Monoclinic Ca2Bi2Te3SeBr2 from first principles

This crystal was built from CaBiS2Br (C2/m; itself a constructed crystal) by replacing S by Se, then replacing 75% of the Se by Te in an ordered pattern.

How was it computed?
VASP relaxed the cell in r2SCAN, with PBE PAW potentials (Ca_sv, Se, Br, Te, Bi_d), a 450 eV cutoff, Gaussian smearing of 0.02 eV. That geometry also served for the hybrid HSE06 (VASP). A copy was also relaxed with PBEsol (VASP).

Computing times, on virtual CPUs of a shared Intel Xeon server
Method | k-points | One run
r2SCAN (VASP) | 7×7×3 | not given
r2SCAN (GPAW) | 7×7×3 | 11 min on 8 CPUs
PBEsol (VASP) | 7×7×3 | not given
r2SCAN+D3(BJ) (VASP) | 7×7×3 | not given
TM (VASP) | 7×7×3 | not given
HSE06 (VASP) | 4×4×2 | not given
One run is the wall time to compute the 10-atom cell from scratch, at fixed geometry with those k-points, plus any analysis of its bands, orbitals and charges, which differs between methods.

Spin-orbit coupling is left out of the properties listed below, though the crystal holds Bi and Te. The formation energy's elemental references include the Br2 molecule.

What does the calculation predict?
Band gap (eV): r2SCAN gives 1.67, HSE06 gives 1.99, PBEsol gives 1.35
Formation energy (eV/atom): r2SCAN gives −1.223, PBEsol gives −1.052
Volume per atom (Å³): r2SCAN gives 35.49, PBEsol gives 33.73
Harmonic-mean electron mass (m_e): r2SCAN gives 0.276, PBEsol gives 0.223

In r2SCAN the gap is indirect; the valence edge is mainly Te p.

What is known of its stability?
At 0 K, the machine-learned potential PET-OMat-S+D3(BJ) finds almost no stiffness against one strain.

Where are the atoms?
The crystal is monoclinic (Cm). Its primitive cell in POSCAR format:
Ca2Bi2Te3SeBr2
1.0
-2.1581 -7.3113 0.181
2.1581 -7.3113 0.181
0 -0.7905 11.2658
Te Se Ca Br Bi
3 1 2 2 2
Direct
0.1001 0.1001 0.7459
0.8934 0.8934 0.2583
0.3651 0.3651 0.9394
0.6425 0.6425 0.0505
0.0118 0.0118 0.0093
0.9984 0.9984 0.5016
0.3837 0.3837 0.6011
0.6088 0.6088 0.3928
0.2715 0.2715 0.1777
0.7248 0.7248 0.8235